Relaxed point defects in ScPd15Cu4 (P4/mmm)

Each is one defect in a periodic cell, named by the atoms that it adds and removes. Nearby atoms may have rearranged, and its site needn't be the most stable one. Unless it was free, the lattice is the bulk crystal's, which may come from another functional.

One interstitial Si atom (Cu20Pd75Sc5Si), relaxed in r2SCAN with the lattice free:
101
Lattice="7.7924 -3.8962 0 11.6887 3.8962 0 23.3773 7.7925 19.3365" pbc="T T T"
Pd 5.868 -1.95 0.045
Pd 13.629 -1.926 0.045
Sc 3.942 -0.008 0.038
Sc 7.762 0.028 0.038
Sc 11.714 0.048 0.038
Sc 15.593 0.01 0.032
Pd 9.736 1.942 0.045
Pd 13.657 1.974 0.045
Sc 11.679 3.868 0.038
Pd 9.748 -1.938 0.503
Pd 5.852 0.01 2.081
Pd 13.654 0.022 2.073
Pd 17.532 -0.002 2.073
Pd 15.605 1.949 2.073
Pd 7.788 1.967 2.073
Pd 11.697 1.958 2.081
Pd 11.773 -1.929 2.16
Pd 9.74 0.086 2.16
Pd 19.413 1.949 2.16
Pd 13.653 3.83 2.16
Pd 13.688 -1.928 4.013
Cu 11.708 0.021 4.032
Cu 15.593 0.01 4.026
Pd 13.655 1.915 4.013
Pd 17.498 1.948 4.013
Pd 9.738 2.001 4.013
Pd 21.437 1.958 3.975
Cu 11.685 3.896 4.032
Cu 15.604 3.895 4.032
Cu 19.478 3.918 4.032
Pd 13.646 0.004 5.923
Pd 17.54 0.016 5.923
Pd 11.697 1.958 5.903
Pd 15.586 1.957 5.923
Pd 19.488 1.96 5.884
Pd 23.387 1.956 5.884
Pd 13.643 3.905 5.884
Pd 17.541 3.906 5.903
Pd 21.439 3.908 5.884
Pd 19.495 5.856 5.923
Cu 19.494 0.016 7.765
Pd 13.638 1.965 7.788
Pd 17.548 1.965 7.788
Pd 21.437 1.958 7.768
Pd 25.326 1.952 7.788
Cu 15.587 3.911 7.765
Cu 19.495 3.901 7.765
Cu 23.38 3.901 7.765
Cu 27.281 3.906 7.784
Pd 21.444 5.848 7.788
Pd 15.589 1.964 9.651
Pd 19.497 1.962 9.654
Pd 23.377 1.954 9.654
Pd 13.641 3.914 9.654
Pd 17.541 3.906 9.651
Pd 21.441 3.898 9.654
Pd 25.328 3.902 9.651
Pd 29.235 3.91 9.651
Pd 19.493 5.849 9.651
Pd 23.385 5.854 9.651
Pd 21.437 1.958 11.543
Cu 15.585 3.914 11.544
Cu 19.497 3.899 11.544
Cu 23.378 3.899 11.544
Cu 27.281 3.906 11.516
Cu 31.185 3.914 11.544
Pd 17.536 5.841 11.513
Pd 21.45 5.85 11.513
Pd 25.32 5.859 11.513
Pd 29.234 5.868 11.513
Pd 23.395 1.955 13.429
Pd 21.44 3.916 13.429
Pd 25.334 3.894 13.37
Pd 29.229 3.918 13.37
Pd 19.501 5.855 13.37
Pd 23.385 5.854 13.416
Pd 27.269 5.854 13.37
Pd 31.168 5.858 13.429
Pd 25.33 7.792 13.429
Pd 29.23 7.803 13.416
Cu 23.406 3.931 15.289
Cu 27.281 3.906 15.298
Pd 25.362 5.777 15.298
Pd 29.152 5.825 15.298
Pd 21.408 5.932 15.298
Pd 33.126 5.854 15.317
Pd 37.1 5.884 15.298
Cu 23.364 7.778 15.289
Cu 27.306 7.782 15.289
Cu 31.153 7.823 15.289
Pd 30.954 5.805 17.211
Pd 35.297 5.903 17.211
Pd 25.382 7.579 17.211
Pd 33.077 8.026 17.211
Pd 29.196 3.834 17.314
Pd 27.354 5.821 17.314
Pd 23.385 5.854 17.287
Pd 29.23 7.803 17.287
Pd 37.055 7.875 17.314
Pd 31.105 9.784 17.314
Si 33.126 5.854 17.651
